Relaxed structures from a DFT study of Hf(NMe2)4 adsorbed on TiN(111), with a full layer of O in the places of the next N, and H on one O in three

They can include metastable forms and reference structures, such as a clean host or a free molecule. Learned potentials proposed many of the starting structures, and made any amorphous part.

A slab (C8H31HfN67O42Ti84), relaxed in r2SCAN+rVV10 with the first 84 atoms held:
233
Lattice="13.6884 0 0 -6.8442 11.8545 0 0 0 34" pbc="T T F"
O 4.563 0 5
O 1.629 0.565 5
O 12.385 1.129 5
O 9.452 1.694 5
O 6.518 2.258 5
O 3.585 2.822 5
O 0.652 3.387 5
O -2.281 3.951 5
O 8.474 4.516 5
O 5.541 5.08 5
O 2.607 5.645 5
O -0.326 6.21 5
O -3.259 6.774 5
O 7.496 7.338 5
O 4.563 7.903 5
O 1.63 8.467 5
O -1.304 9.032 5
O -4.237 9.597 5
O 6.518 10.161 5
O 3.585 10.726 5
O 0.652 11.29 5
Ti 9.126 0 5.95
Ti 6.192 0.565 5.95
Ti 3.259 1.129 5.95
Ti 0.326 1.694 5.95
Ti 11.081 2.258 5.95
Ti 8.148 2.822 5.95
Ti 5.215 3.387 5.95
Ti 2.281 3.951 5.95
Ti -0.652 4.516 5.95
Ti 10.103 5.08 5.95
Ti 7.17 5.645 5.95
Ti 4.237 6.21 5.95
Ti 1.304 6.774 5.95
Ti -1.63 7.338 5.95
Ti -4.563 7.903 5.95
Ti 6.192 8.467 5.95
Ti 3.259 9.032 5.95
Ti 0.326 9.597 5.95
Ti -2.607 10.161 5.95
Ti -5.541 10.726 5.95
Ti 5.215 11.29 5.95
N 0 0 7.17
N 10.755 0.565 7.17
N 7.822 1.129 7.17
N 4.889 1.694 7.17
N 1.956 2.258 7.17
N -0.978 2.822 7.17
N 9.777 3.387 7.17
N 6.844 3.951 7.17
N 3.911 4.516 7.17
N 0.978 5.08 7.17
N -1.956 5.645 7.17
N 8.8 6.21 7.17
N 5.867 6.774 7.17
N 2.933 7.338 7.17
N 0 7.903 7.17
N -2.933 8.467 7.17
N 7.822 9.032 7.17
N 4.889 9.597 7.17
N 1.956 10.161 7.17
N -0.978 10.726 7.17
N -3.911 11.29 7.17
Ti 4.563 0 8.389
Ti 1.629 0.565 8.389
Ti 12.385 1.129 8.389
Ti 9.452 1.694 8.389
Ti 6.518 2.258 8.389
Ti 3.585 2.822 8.389
Ti 0.652 3.387 8.389
Ti -2.281 3.951 8.389
Ti 8.474 4.516 8.389
Ti 5.541 5.08 8.389
Ti 2.607 5.645 8.389
Ti -0.326 6.21 8.389
Ti -3.259 6.774 8.389
Ti 7.496 7.338 8.389
Ti 4.563 7.903 8.389
Ti 1.63 8.467 8.389
Ti -1.304 9.032 8.389
Ti -4.237 9.597 8.389
Ti 6.518 10.161 8.389
Ti 3.585 10.726 8.389
Ti 0.652 11.29 8.389
N 9.13 -0.001 9.616
N 6.196 0.565 9.615
N 3.262 1.125 9.611
N 0.326 1.694 9.612
N 11.086 2.258 9.612
N 8.15 2.814 9.612
N 5.217 3.389 9.609
N 2.287 3.951 9.612
N -0.652 4.514 9.608
N 10.103 5.082 9.614
N 7.176 5.645 9.616
N 4.239 6.207 9.611
N 1.304 6.773 9.614
N -1.621 7.341 9.614
N -4.561 7.9 9.615
N 6.188 8.47 9.614
N 3.264 9.03 9.616
N 0.328 9.596 9.615
N -2.607 10.161 9.612
N -5.535 10.723 9.609
N 5.219 11.288 9.614
Ti 10.756 0.56 10.835
Ti 7.824 1.119 10.847
Ti 4.893 1.697 10.834
Ti 1.96 2.254 10.814
Ti 9.778 3.382 10.832
Ti 6.859 3.943 10.832
Ti 0.977 5.076 10.833
Ti -1.95 5.652 10.835
Ti 5.872 6.776 10.832
Ti 2.937 7.342 10.835
Ti 0.017 7.902 10.848
Ti -2.924 8.461 10.831
Ti 7.815 9.028 10.835
Ti 4.892 9.606 10.85
Ti 1.961 10.157 10.844
Ti -0.969 10.72 10.834
Ti -6.832 11.848 10.838
Ti -0.968 2.822 10.852
Ti 3.913 4.51 10.854
Ti 8.805 6.21 10.858
Ti -3.908 11.295 10.854
N 1.633 0.568 12.056
N 12.388 1.133 12.053
N 9.453 1.692 12.074
N 6.526 2.253 12.072
N 3.587 2.816 12.055
N 0.66 3.385 12.056
N -2.27 3.944 12.055
N 8.48 4.526 12.069
N 5.534 5.076 12.056
N 2.619 5.642 12.054
N -0.322 6.213 12.072
N -3.269 6.77 12.069
N 7.508 7.327 12.07
N 4.567 7.898 12.077
N 1.616 8.459 12.074
N -1.3 9.028 12.075
N -4.229 9.603 12.056
N 6.515 10.158 12.074
N 3.605 10.712 12.076
N 0.659 11.306 12.075
N -2.283 11.848 12.053
Ti 3.285 1.138 13.223
Ti 0.327 1.668 13.22
Ti 8.165 2.899 13.245
Ti 2.267 3.961 13.222
Ti 10.17 5.025 13.243
Ti 7.091 5.614 13.248
Ti 1.358 6.705 13.248
Ti -1.705 7.309 13.247
Ti -4.545 7.986 13.248
Ti 6.258 8.415 13.243
Ti 3.179 8.994 13.247
Ti 0.342 9.683 13.248
Ti 2.36 11.802 13.246
Ti 6.11 0.551 13.253
Ti 11.055 2.255 13.281
Ti 5.24 3.37 13.263
Ti -0.644 4.548 13.266
Ti 4.243 6.225 13.3
Ti -2.584 10.142 13.287
Ti -5.571 10.716 13.252
Ti 5.254 11.367 13.256
O 0.037 0.021 14.325
O 10.773 0.569 14.281
O 4.877 1.699 14.302
O -0.974 2.826 14.255
O 9.786 3.38 14.28
O 6.846 3.94 14.276
O 3.919 4.505 14.252
O 0.982 5.053 14.3
O -1.942 5.64 14.278
O 5.869 6.771 14.277
O 2.94 7.323 14.283
O -2.925 8.469 14.281
O 7.826 9.035 14.277
O 1.964 10.159 14.277
O -0.98 10.727 14.282
O -3.902 11.286 14.257
O 7.83 1.124 14.383
O 8.804 6.206 14.38
O 0.006 7.903 14.383
O 4.892 9.59 14.387
O 1.964 2.264 14.553
H 7.853 1.113 15.344
H 8.806 6.196 15.341
H -0.002 7.924 15.343
H 4.86 9.543 15.346
H -0.562 2.708 15.607
H 3.516 3.929 15.601
H -4.154 11.642 15.592
H 5.125 2.695 16.432
H 2.023 5.351 16.361
H 12.592 0.578 16.525
H 11.369 1.832 16.612
Hf 1.809 2.067 16.584
N 3.313 3.722 16.621
H -4.791 9.789 16.595
H -6.194 10.844 16.615
N -0.338 2.543 16.668
N -4.333 11.844 16.66
H 4.525 0.591 16.8
H 0.002 4.609 16.895
C 12.337 1.52 17.012
H 3.595 5.779 17.021
C -5.198 10.703 17.037
H -2.581 10.722 17.013
C 4.668 3.398 17.13
H -1.68 4.12 17.062
H 5.28 4.303 17.129
C 2.793 5.038 17.069
C -0.651 3.837 17.304
C -2.986 11.71 17.252
H 12.265 1.394 18.092
H 4.642 2.969 18.129
H 2.385 4.997 18.077
H -5.249 10.598 18.121
H 3.819 -0.001 18.333
H -0.52 3.775 18.385
H 0.607 0.684 18.451
N 1.997 2.282 18.645
C 1.117 1.278 19.218
H 3.291 3.775 19.379
C 2.613 3.004 19.732
H 1.667 0.562 19.849
H 0.328 1.728 19.84
H 3.187 2.329 20.386
H 1.857 3.491 20.369

The free adsorbate (C8H24HfN4), relaxed in r2SCAN+rVV10:
37
C8H24HfN4
Hf 0.012 -0.005 0.01
C -1.738 2.379 -0.607
N -0.441 1.784 -0.856
C 0.389 2.627 -1.685
H -1.652 3.36 -0.115
H -2.305 2.531 -1.538
H -2.342 1.738 0.045
H -0.069 2.808 -2.669
H 1.365 2.164 -1.849
H 0.561 3.611 -1.223
C -0.453 -2.864 -0.895
N -0.937 -1.502 -0.991
C -2.056 -1.392 -1.9
H -0.135 -3.256 -1.873
H 0.407 -2.924 -0.221
H -1.226 -3.545 -0.508
H -2.397 -0.357 -1.967
H -2.907 -2.008 -1.572
H -1.79 -1.723 -2.916
C 2.598 -0.597 -1.332
N 2.019 -0.324 -0.032
C 2.999 -0.385 1.027
H 1.828 -0.575 -2.113
H 3.071 -1.59 -1.371
H 3.364 0.143 -1.605
H 2.531 -0.184 1.992
H 3.476 -1.375 1.084
H 3.804 0.352 0.879
C -0.275 1.155 2.733
N -0.634 -0.001 1.936
C -1.465 -0.93 2.667
H 0.336 1.855 2.151
H -1.162 1.707 3.08
H 0.307 0.875 3.624
H -1.724 -1.784 2.038
H -0.957 -1.309 3.565
H -2.403 -0.46 3.003

A slab (C8H31HfN67O42Ti84), relaxed in rev-vdW-DF2 with the first 84 atoms held:
233
Lattice="13.7076 0 0 -6.8538 11.8711 0 0 0 34.0476" pbc="T T F"
O 4.569 0 5.007
O 1.631 0.566 5.007
O 12.402 1.131 5.007
O 9.465 1.696 5.007
O 6.527 2.261 5.007
O 3.59 2.826 5.007
O 0.653 3.392 5.007
O -2.284 3.956 5.007
O 8.486 4.522 5.007
O 5.549 5.087 5.007
O 2.611 5.653 5.007
O -0.327 6.219 5.007
O -3.264 6.784 5.007
O 7.506 7.348 5.007
O 4.569 7.914 5.007
O 1.632 8.479 5.007
O -1.306 9.045 5.007
O -4.243 9.61 5.007
O 6.527 10.175 5.007
O 3.59 10.741 5.007
O 0.653 11.306 5.007
Ti 9.139 0 5.958
Ti 6.201 0.566 5.958
Ti 3.264 1.131 5.958
Ti 0.327 1.696 5.958
Ti 11.097 2.261 5.958
Ti 8.159 2.826 5.958
Ti 5.222 3.392 5.958
Ti 2.284 3.956 5.958
Ti -0.653 4.522 5.958
Ti 10.117 5.087 5.958
Ti 7.18 5.653 5.958
Ti 4.243 6.219 5.958
Ti 1.306 6.784 5.958
Ti -1.632 7.348 5.958
Ti -4.569 7.914 5.958
Ti 6.201 8.479 5.958
Ti 3.264 9.045 5.958
Ti 0.327 9.61 5.958
Ti -2.611 10.175 5.958
Ti -5.549 10.741 5.958
Ti 5.222 11.306 5.958
N 0 0 7.18
N 10.77 0.566 7.18
N 7.833 1.131 7.18
N 4.896 1.696 7.18
N 1.959 2.261 7.18
N -0.979 2.826 7.18
N 9.791 3.392 7.18
N 6.854 3.956 7.18
N 3.917 4.522 7.18
N 0.979 5.087 7.18
N -1.959 5.653 7.18
N 8.812 6.219 7.18
N 5.875 6.784 7.18
N 2.937 7.348 7.18
N 0 7.914 7.18
N -2.937 8.479 7.18
N 7.833 9.045 7.18
N 4.896 9.61 7.18
N 1.959 10.175 7.18
N -0.979 10.741 7.18
N -3.917 11.306 7.18
Ti 4.569 0 8.401
Ti 1.631 0.566 8.401
Ti 12.402 1.131 8.401
Ti 9.465 1.696 8.401
Ti 6.527 2.261 8.401
Ti 3.59 2.826 8.401
Ti 0.653 3.392 8.401
Ti -2.284 3.956 8.401
Ti 8.486 4.522 8.401
Ti 5.549 5.087 8.401
Ti 2.611 5.653 8.401
Ti -0.327 6.219 8.401
Ti -3.264 6.784 8.401
Ti 7.506 7.348 8.401
Ti 4.569 7.914 8.401
Ti 1.632 8.479 8.401
Ti -1.306 9.045 8.401
Ti -4.243 9.61 8.401
Ti 6.527 10.175 8.401
Ti 3.59 10.741 8.401
Ti 0.653 11.306 8.401
N 9.137 0.003 9.627
N 6.209 0.565 9.627
N 3.265 1.126 9.627
N 0.325 1.697 9.626
N 11.104 2.261 9.627
N 8.163 2.825 9.625
N 5.223 3.39 9.625
N 2.292 3.956 9.626
N -0.651 4.518 9.627
N 10.116 5.089 9.627
N 7.184 5.653 9.625
N 4.246 6.212 9.626
N 1.306 6.784 9.623
N -1.627 7.348 9.624
N -4.568 7.91 9.626
N 6.201 8.481 9.626
N 3.27 9.045 9.627
N 0.328 9.608 9.623
N -2.612 10.177 9.627
N -5.541 10.741 9.627
N 5.224 11.301 9.626
Ti 6.857 3.955 10.849
Ti 0.989 5.082 10.845
Ti -1.96 5.649 10.845
Ti 2.947 7.342 10.844
Ti -2.936 8.474 10.847
Ti 1.963 10.179 10.846
Ti -6.848 11.868 10.849
Ti 10.775 0.562 10.851
Ti 7.84 1.137 10.862
Ti 4.901 1.691 10.851
Ti 1.961 2.259 10.852
Ti -0.973 2.827 10.872
Ti 9.799 3.389 10.852
Ti 3.926 4.516 10.862
Ti 8.812 6.216 10.863
Ti 5.88 6.782 10.851
Ti 0.005 7.913 10.864
Ti 7.839 9.043 10.851
Ti 4.899 9.609 10.871
Ti -0.972 10.744 10.85
Ti -3.91 11.304 10.871
N 1.646 0.554 12.085
N 12.408 1.141 12.084
N 9.455 1.689 12.081
N 6.542 2.247 12.081
N 3.595 2.839 12.083
N 0.646 3.386 12.082
N -2.272 3.947 12.084
N 8.495 4.536 12.082
N 5.538 5.082 12.08
N 2.616 5.649 12.083
N -0.321 6.222 12.067
N -3.261 6.781 12.086
N 7.524 7.337 12.082
N 4.575 7.924 12.081
N 1.628 8.476 12.069
N -1.294 9.039 12.072
N -4.237 9.62 12.084
N 6.519 10.169 12.083
N 3.603 10.731 12.081
N 0.655 11.302 12.088
N -2.292 11.865 12.085
Ti 6.129 0.529 13.267
Ti 3.286 1.212 13.267
Ti 0.395 1.641 13.264
Ti 11.017 2.233 13.267
Ti 8.179 2.908 13.259
Ti 5.29 3.336 13.259
Ti 2.206 3.937 13.265
Ti -0.633 4.6 13.258
Ti 10.192 5.041 13.264
Ti 7.102 5.625 13.264
Ti 4.255 6.295 13.258
Ti 1.322 6.773 13.286
Ti -1.643 7.345 13.286
Ti -4.543 7.99 13.264
Ti 6.268 8.42 13.261
Ti 3.188 9.017 13.259
Ti 0.33 9.615 13.308
Ti -2.544 10.119 13.263
Ti -5.625 10.71 13.269
Ti 5.24 11.386 13.265
Ti 2.343 11.812 13.255
O 10.771 0.557 14.305
O 4.906 1.691 14.302
O 1.964 2.263 14.302
O 9.799 3.393 14.302
O 6.86 3.954 14.301
O 0.988 5.094 14.307
O -1.947 5.658 14.313
O 5.875 6.78 14.305
O 2.936 7.348 14.306
O 0.012 7.902 14.319
O -2.928 8.473 14.302
O 7.842 9.038 14.301
O 1.962 10.17 14.303
O -0.968 10.731 14.313
O -6.848 11.868 14.303
O 7.841 1.138 14.405
O -0.975 2.821 14.407
O 3.925 4.516 14.401
O 8.815 6.214 14.407
O 4.905 9.603 14.402
O -3.911 11.304 14.406
H 7.848 1.203 15.374
H -0.976 2.777 15.378
H 3.951 4.482 15.372
H 8.781 6.197 15.378
H 4.93 9.599 15.373
H -3.922 11.313 15.378
H -0.036 7.478 15.933
H 3.334 10.921 16.311
H 0.81 11.088 16.261
H -1.059 5.375 16.47
H 3.096 7.104 16.475
H -2.34 7.333 16.537
H 0.686 5.375 16.828
H -1.607 8.912 16.856
N -0.253 7.279 16.956
C -0.282 5.801 17.124
H 3.49 5.517 17.176
C -1.607 7.858 17.168
C 0.874 10.886 17.343
C 3.549 6.61 17.36
H 4.62 6.892 17.37
C 3.281 10.571 17.357
H 4.077 9.832 17.543
N 1.984 9.986 17.649
H -0.096 10.435 17.636
H 0.961 11.838 17.904
H 3.476 11.444 18.01
H -0.505 5.548 18.173
H -1.893 7.777 18.227
Hf 1.329 8.211 18.278
N 2.872 6.964 18.603
H 3.387 5.218 19.691
C 3.442 6.322 19.768
H 4.51 6.587 19.889
N 0.413 8.528 20.05
H 0.233 6.421 20.212
H 0.483 10.624 20.224
H 2.911 6.632 20.68
C -0.042 7.341 20.759
C 0.11 9.749 20.773
H -1.142 7.333 20.889
H -0.981 9.872 20.923
H 0.414 7.267 21.766
H 0.581 9.749 21.775

A slab (C8H31HfN67O42Ti84), relaxed in vdW-DF2 with the first 84 atoms held:
233
Lattice="14.0279 0 0 -7.014 12.1485 0 0 0 34.8432" pbc="T T F"
O 4.676 0 5.124
O 1.669 0.579 5.124
O 12.692 1.157 5.124
O 9.686 1.736 5.124
O 6.68 2.314 5.124
O 3.674 2.892 5.124
O 0.668 3.471 5.124
O -2.338 4.049 5.124
O 8.684 4.628 5.124
O 5.678 5.206 5.124
O 2.672 5.785 5.124
O -0.334 6.364 5.124
O -3.34 6.942 5.124
O 7.682 7.52 5.124
O 4.676 8.099 5.124
O 1.67 8.677 5.124
O -1.336 9.256 5.124
O -4.342 9.835 5.124
O 6.68 10.413 5.124
O 3.674 10.992 5.124
O 0.668 11.57 5.124
Ti 9.352 0 6.098
Ti 6.346 0.579 6.098
Ti 3.34 1.157 6.098
Ti 0.334 1.736 6.098
Ti 11.356 2.314 6.098
Ti 8.35 2.892 6.098
Ti 5.344 3.471 6.098
Ti 2.338 4.049 6.098
Ti -0.668 4.628 6.098
Ti 10.354 5.206 6.098
Ti 7.348 5.785 6.098
Ti 4.342 6.364 6.098
Ti 1.336 6.942 6.098
Ti -1.67 7.52 6.098
Ti -4.676 8.099 6.098
Ti 6.346 8.677 6.098
Ti 3.34 9.256 6.098
Ti 0.334 9.835 6.098
Ti -2.672 10.413 6.098
Ti -5.678 10.992 6.098
Ti 5.344 11.57 6.098
N 0 0 7.348
N 11.022 0.579 7.348
N 8.016 1.157 7.348
N 5.01 1.736 7.348
N 2.005 2.314 7.348
N -1.002 2.892 7.348
N 10.02 3.471 7.348
N 7.014 4.049 7.348
N 4.008 4.628 7.348
N 1.002 5.206 7.348
N -2.004 5.785 7.348
N 9.018 6.364 7.348
N 6.013 6.942 7.348
N 3.006 7.52 7.348
N 0 8.099 7.348
N -3.006 8.677 7.348
N 8.016 9.256 7.348
N 5.01 9.835 7.348
N 2.005 10.413 7.348
N -1.002 10.992 7.348
N -4.008 11.57 7.348
Ti 4.676 0 8.597
Ti 1.669 0.579 8.597
Ti 12.692 1.157 8.597
Ti 9.686 1.736 8.597
Ti 6.68 2.314 8.597
Ti 3.674 2.892 8.597
Ti 0.668 3.471 8.597
Ti -2.338 4.049 8.597
Ti 8.684 4.628 8.597
Ti 5.678 5.206 8.597
Ti 2.672 5.785 8.597
Ti -0.334 6.364 8.597
Ti -3.34 6.942 8.597
Ti 7.682 7.52 8.597
Ti 4.676 8.099 8.597
Ti 1.67 8.677 8.597
Ti -1.336 9.256 8.597
Ti -4.342 9.835 8.597
Ti 6.68 10.413 8.597
Ti 3.674 10.992 8.597
Ti 0.668 11.57 8.597
N 8.352 2.888 9.849
N 5.343 3.471 9.85
N 7.355 5.785 9.849
N 4.343 6.358 9.849
N 1.334 6.944 9.849
N -1.663 7.521 9.85
N 6.345 8.68 9.85
N 0.336 9.83 9.849
N 5.346 11.565 9.85
N 9.35 0.002 9.85
N 6.354 0.578 9.851
N 3.342 1.152 9.85
N 0.332 1.738 9.85
N 11.363 2.315 9.85
N 2.345 4.05 9.851
N -0.666 4.623 9.85
N 10.353 5.209 9.851
N -4.673 8.094 9.85
N 3.347 9.257 9.85
N -2.673 10.415 9.851
N -5.67 10.992 9.851
Ti 11.027 0.576 11.095
Ti 8.022 1.16 11.125
Ti 5.016 1.731 11.095
Ti 2.008 2.312 11.096
Ti -0.997 2.892 11.129
Ti 10.026 3.468 11.094
Ti 7.018 4.048 11.095
Ti 4.015 4.624 11.125
Ti 1.009 5.205 11.096
Ti -2 5.784 11.095
Ti 9.02 6.362 11.126
Ti 6.017 6.939 11.094
Ti 3.011 7.516 11.093
Ti 0.005 8.099 11.128
Ti -3.001 8.673 11.096
Ti 8.022 9.254 11.094
Ti 5.014 9.834 11.128
Ti 2.008 10.412 11.095
Ti -0.995 10.989 11.099
Ti -4.002 11.569 11.129
Ti -7.008 12.146 11.095
N 1.682 0.569 12.366
N 12.698 1.165 12.366
N 9.679 1.73 12.364
N 6.691 2.304 12.364
N 3.679 2.901 12.365
N 0.662 3.466 12.365
N -2.327 4.04 12.364
N 8.69 4.638 12.364
N 5.671 5.201 12.363
N 2.681 5.777 12.364
N -0.328 6.37 12.361
N -3.342 6.938 12.365
N 7.695 7.51 12.364
N 4.682 8.107 12.361
N 1.665 8.674 12.361
N -1.323 9.249 12.364
N -4.336 9.842 12.365
N 6.674 10.407 12.364
N 3.686 10.983 12.362
N 0.672 11.574 12.367
N -2.344 12.143 12.366
Ti 6.26 0.541 13.582
Ti 3.362 1.249 13.581
Ti 0.409 1.673 13.579
Ti 11.266 2.281 13.583
Ti 8.37 2.985 13.577
Ti 5.418 3.408 13.577
Ti 2.249 4.022 13.582
Ti -0.645 4.717 13.578
Ti 10.432 5.147 13.576
Ti 7.259 5.753 13.581
Ti 4.359 6.451 13.571
Ti 1.391 6.896 13.584
Ti -1.731 7.498 13.586
Ti -4.651 8.188 13.58
Ti 6.421 8.612 13.576
Ti 3.254 9.226 13.576
Ti 0.352 9.901 13.601
Ti -2.597 10.351 13.578
Ti -5.766 10.958 13.582
Ti 5.363 11.661 13.579
Ti 2.408 12.084 13.571
O 11.025 0.572 14.609
O 5.018 1.732 14.607
O 2.01 2.313 14.607
O 10.026 3.47 14.606
O 7.02 4.047 14.606
O 1.01 5.207 14.61
O -2 5.782 14.602
O 6.014 6.939 14.607
O 3.01 7.523 14.603
O -3.001 8.672 14.605
O 8.023 9.251 14.606
O 2.014 10.41 14.607
O -0.994 10.987 14.615
O -7.009 12.145 14.608
O 8.018 1.161 14.715
O -0.998 2.89 14.722
O 4.013 4.623 14.717
O 9.023 6.36 14.721
O 0.017 8.093 14.726
O 5.019 9.825 14.711
O -4.003 11.567 14.722
H 8.017 1.175 15.685
H -0.995 2.886 15.692
H 4.012 4.611 15.687
H 9.02 6.355 15.691
H 0.056 8.067 15.748
H 5.021 9.825 15.681
H -4.004 11.566 15.692
H -1.262 6.218 16.817
H 3.233 6.982 16.799
H -2.096 8.527 16.87
H 1.844 11.825 16.851
H 4.148 11.047 17.023
H 0.349 5.838 17.433
H 3.274 5.362 17.52
N -0.145 7.909 17.52
H -1.092 9.821 17.512
C -0.529 6.468 17.591
C -1.359 8.768 17.644
C 3.546 6.421 17.685
H 4.644 6.481 17.745
C 1.689 11.463 17.875
C 3.939 10.556 17.985
H 0.622 11.241 17.991
H 4.525 9.636 18.062
N 2.506 10.265 18.128
H 8.954 0.126 18.574
H -0.974 6.212 18.566
H -1.844 8.651 18.625
Hf 1.572 8.506 18.683
H 4.292 11.243 18.77
N 2.902 6.943 18.901
H 3.033 5.138 20.028
C 3.305 6.202 20.103
H 4.393 6.25 20.256
H -0.127 6.999 20.607
N 0.846 8.889 20.574
H 1.669 10.806 20.905
H 2.82 6.619 20.987
C -0.016 7.892 21.231
H -1.023 8.289 21.426
C 1.024 10.085 21.41
H 0.061 10.572 21.625
H 0.407 7.57 22.194
H 1.486 9.831 22.375

A slab (C8H31HfN67O42Ti84), relaxed in rev-vdW-DF2 with the first 84 atoms held:
233
Lattice="13.7076 0 0 -6.8538 11.8711 0 0 0 34.0476" pbc="T T F"
O 4.569 0 5.007
O 1.631 0.566 5.007
O 12.402 1.131 5.007
O 9.465 1.696 5.007
O 6.527 2.261 5.007
O 3.59 2.826 5.007
O 0.653 3.392 5.007
O -2.284 3.956 5.007
O 8.486 4.522 5.007
O 5.549 5.087 5.007
O 2.611 5.653 5.007
O -0.327 6.219 5.007
O -3.264 6.784 5.007
O 7.506 7.348 5.007
O 4.569 7.914 5.007
O 1.632 8.479 5.007
O -1.306 9.045 5.007
O -4.243 9.61 5.007
O 6.527 10.175 5.007
O 3.59 10.741 5.007
O 0.653 11.306 5.007
Ti 9.139 0 5.958
Ti 6.201 0.566 5.958
Ti 3.264 1.131 5.958
Ti 0.327 1.696 5.958
Ti 11.097 2.261 5.958
Ti 8.159 2.826 5.958
Ti 5.222 3.392 5.958
Ti 2.284 3.956 5.958
Ti -0.653 4.522 5.958
Ti 10.117 5.087 5.958
Ti 7.18 5.653 5.958
Ti 4.243 6.219 5.958
Ti 1.306 6.784 5.958
Ti -1.632 7.348 5.958
Ti -4.569 7.914 5.958
Ti 6.201 8.479 5.958
Ti 3.264 9.045 5.958
Ti 0.327 9.61 5.958
Ti -2.611 10.175 5.958
Ti -5.549 10.741 5.958
Ti 5.222 11.306 5.958
N 0 0 7.18
N 10.77 0.566 7.18
N 7.833 1.131 7.18
N 4.896 1.696 7.18
N 1.959 2.261 7.18
N -0.979 2.826 7.18
N 9.791 3.392 7.18
N 6.854 3.956 7.18
N 3.917 4.522 7.18
N 0.979 5.087 7.18
N -1.959 5.653 7.18
N 8.812 6.219 7.18
N 5.875 6.784 7.18
N 2.937 7.348 7.18
N 0 7.914 7.18
N -2.937 8.479 7.18
N 7.833 9.045 7.18
N 4.896 9.61 7.18
N 1.959 10.175 7.18
N -0.979 10.741 7.18
N -3.917 11.306 7.18
Ti 4.569 0 8.401
Ti 1.631 0.566 8.401
Ti 12.402 1.131 8.401
Ti 9.465 1.696 8.401
Ti 6.527 2.261 8.401
Ti 3.59 2.826 8.401
Ti 0.653 3.392 8.401
Ti -2.284 3.956 8.401
Ti 8.486 4.522 8.401
Ti 5.549 5.087 8.401
Ti 2.611 5.653 8.401
Ti -0.327 6.219 8.401
Ti -3.264 6.784 8.401
Ti 7.506 7.348 8.401
Ti 4.569 7.914 8.401
Ti 1.632 8.479 8.401
Ti -1.306 9.045 8.401
Ti -4.243 9.61 8.401
Ti 6.527 10.175 8.401
Ti 3.59 10.741 8.401
Ti 0.653 11.306 8.401
N 9.14 0 9.625
N 6.206 0.562 9.622
N 3.267 1.128 9.627
N 0.329 1.696 9.63
N 11.099 2.263 9.628
N 8.163 2.823 9.625
N 5.223 3.392 9.625
N 2.29 3.956 9.625
N -0.65 4.515 9.626
N 10.12 5.089 9.623
N 7.185 5.653 9.626
N 4.243 6.216 9.622
N 1.305 6.785 9.628
N -1.626 7.348 9.629
N -4.567 7.912 9.625
N 6.202 8.479 9.628
N 3.273 9.047 9.626
N 0.328 9.606 9.627
N -2.615 10.178 9.627
N -5.545 10.739 9.628
N 5.224 11.307 9.629
Ti 4.908 1.689 10.85
Ti 1.958 2.257 10.848
Ti 6.862 3.955 10.833
Ti 0.981 5.081 10.848
Ti -1.946 5.644 10.849
Ti 5.874 6.779 10.848
Ti 2.944 7.356 10.849
Ti -2.932 8.482 10.847
Ti 1.968 10.169 10.846
Ti -0.984 10.735 10.848
Ti 10.778 0.562 10.851
Ti 7.835 1.134 10.866
Ti -0.981 2.819 10.865
Ti 9.795 3.397 10.853
Ti 3.927 4.522 10.866
Ti 8.815 6.211 10.868
Ti 0.005 7.913 10.872
Ti 7.838 9.049 10.85
Ti 4.91 9.611 10.862
Ti -3.916 11.311 10.864
Ti -6.847 11.868 10.858
N 1.651 0.552 12.089
N 12.407 1.148 12.09
N 9.461 1.691 12.068
N 6.53 2.263 12.07
N 3.593 2.832 12.069
N 0.658 3.391 12.091
N -2.275 3.95 12.088
N 8.484 4.518 12.071
N 5.558 5.086 12.07
N 2.622 5.643 12.07
N -0.319 6.228 12.084
N -3.27 6.78 12.07
N 7.517 7.342 12.069
N 4.574 7.918 12.085
N 1.623 8.475 12.083
N -1.293 9.032 12.085
N -4.238 9.609 12.09
N 6.513 10.167 12.089
N 3.595 10.736 12.088
N 0.658 11.312 12.068
N -2.287 11.867 12.086
Ti 8.183 2.832 13.24
Ti 5.226 3.369 13.24
Ti 7.165 5.666 13.248
Ti 6.17 0.553 13.277
Ti 3.299 1.204 13.269
Ti 0.402 1.644 13.26
Ti 11.012 2.25 13.274
Ti 2.269 3.954 13.315
Ti -0.636 4.598 13.262
Ti 10.141 5.062 13.264
Ti 4.25 6.242 13.277
Ti 1.375 6.729 13.262
Ti -1.711 7.317 13.267
Ti -4.561 7.94 13.304
Ti 6.255 8.412 13.268
Ti 3.191 9.015 13.263
Ti 0.345 9.691 13.266
Ti -2.547 10.123 13.261
Ti -5.628 10.705 13.267
Ti 5.235 11.394 13.266
Ti 2.305 11.849 13.293
O 0.006 -0.001 14.303
O 10.765 0.568 14.308
O 7.832 1.121 14.277
O 4.922 1.703 14.326
O 1.977 2.264 14.307
O 9.765 3.399 14.348
O 3.93 4.523 14.276
O 0.988 5.081 14.304
O -1.956 5.645 14.301
O 8.817 6.216 14.285
O 5.884 6.762 14.325
O 2.952 7.344 14.302
O -2.933 8.474 14.307
O 7.838 9.03 14.308
O 1.967 10.175 14.306
O -0.974 10.743 14.303
O -0.971 2.822 14.411
O 0.006 7.91 14.405
O 4.901 9.61 14.408
O -3.914 11.301 14.41
O 6.848 3.952 14.593
H -0.913 2.807 15.381
H 0.014 7.909 15.376
H 4.897 9.633 15.379
H -3.931 11.277 15.38
H 7.692 1.508 15.644
H 4.635 4.483 15.63
H 8.659 5.814 15.646
H 4.077 2.498 16.433
H 5.047 6.514 16.505
H 9.816 2.042 16.586
Hf 7.093 3.903 16.633
H 10.336 4.335 16.602
H -3.071 6.076 16.64
H 9.287 0.359 16.688
N 7.714 1.776 16.716
N 4.904 4.421 16.665
N 8.589 5.536 16.715
H 5.72 1.088 16.916
H 7.131 7.06 16.923
H 2.938 3.71 17.042
H 3.457 5.932 17.021
C 9.098 1.372 17.078
C 3.977 3.35 17.122
C 10.01 5.276 17.066
C 4.542 5.781 17.149
H 8.802 7.602 17.147
H 0.102 11.704 17.099
C 6.712 0.88 17.341
C 8.1 6.779 17.358
H 9.238 1.377 18.167
H 4.182 3.032 18.15
H 10.142 5.242 18.155
H 4.82 5.938 18.196
H 6.691 1.024 18.431
H 7.997 6.639 18.444
H 8.909 3.491 18.542
N 6.831 3.957 18.711
C 8.13 3.663 19.303
H 4.883 4.384 19.436
C 5.891 4.159 19.794
H 8.099 2.751 19.935
H 8.491 4.495 19.942
H 5.822 3.259 20.441
H 6.207 4.996 20.452
